Relaxed crystal structures

BiGaO3 (Cm), relaxed in r2SCAN+rVV10:
{"group": "Cm", "cell": {"a": 5.232, "b": 5.213, "c": 4.686, "beta": 87.69}, "sites": [["Bi", "2a", 0, 0, 0], ["Ga", "2a", 0.5412, 0, 0.5595], ["O", "2a", 0.5659, 0, 0.1703], ["O", "4b", 0.2937, 0.2525, 0.6965]]}

Bi2O3 (Cm), relaxed in r2SCAN+rVV10:
{"group": "Cm", "cell": {"a": 5.591, "b": 11.408, "c": 3.657, "beta": 128.44}, "sites": [["Bi", "4b", 0.119, 0.3558, 0.356], ["O", "2a", 0.4907, 0, -0.1642], ["O", "4b", 0.676, 0.2741, -0.0281]]}

LiBiO2 (Cc), relaxed in r2SCAN+rVV10:
{"group": "Cc", "cell": {"a": 10.033, "b": 5.567, "c": 4.475, "beta": 116.87}, "sites": [["Bi", "4a", 0, 0.252, 0], ["Li", "4a", 0.2443, 0.6573, 0.2633], ["O", "4a", -0.0059, 0.6397, 0.9971], ["O", "4a", 0.2564, 0.3093, 0.2203]]}

NaBiO2 (Cc), relaxed in r2SCAN+rVV10:
{"group": "Cc", "cell": {"a": 10.798, "b": 5.283, "c": 4.742, "beta": 116.23}, "sites": [["Bi", "4a", 0, 0.2552, 0], ["Na", "4a", 0.242, 0.7508, 0.2384], ["O", "4a", -0.0096, 0.6582, 0.9581], ["O", "4a", 0.2124, 0.2456, 0.2096]]}

BiAlO3 (Cm), relaxed in r2SCAN+rVV10:
{"group": "Cm", "cell": {"a": 5.154, "b": 5.141, "c": 4.406, "beta": 88.44}, "sites": [["Bi", "2a", 0, 0, 0], ["Al", "2a", 0.5321, 0, 0.5598], ["O", "2a", 0.5506, 0, 0.1566], ["O", "4b", 0.2856, 0.252, 0.6665]]}

Bi2TiO5 (I4mm), relaxed in r2SCAN+rVV10:
{"group": "I4mm", "cell": {"a": 5.454, "c": 9.011}, "sites": [["Bi", "4b", 0, 0.5, 0], ["Ti", "2a", 0, 0, 0.1976], ["O", "2a", 0, 0, 0.3902], ["O", "8c", 0.2341, 0.2341, 0.1203]]}

BiInO3 (Pna21), relaxed in r2SCAN+rVV10:
{"group": "Pna2_1", "cell": {"a": 5.962, "b": 5.601, "c": 8.342}, "sites": [["Bi", "4a", 0.0605, 1.0026, 0.21], ["In", "4a", 0.5014, -0.001, -0.0133], ["O", "4a", 0.455, 0.1135, 0.2446], ["O", "4a", 0.2964, 0.6942, 0.0642], ["O", "4a", 0.3336, 0.6605, 0.4787]]}

BiGaO3 (R3c), relaxed in r2SCAN+rVV10:
{"group": "R3c", "cell": {"a": 5.509, "c": 13.631}, "sites": [["Bi", "6a", 0, 0, 0], ["Ga", "6a", 0, 0, 0.2246], ["O", "18b", 0.4489, 0.0174, 0.9572]]}
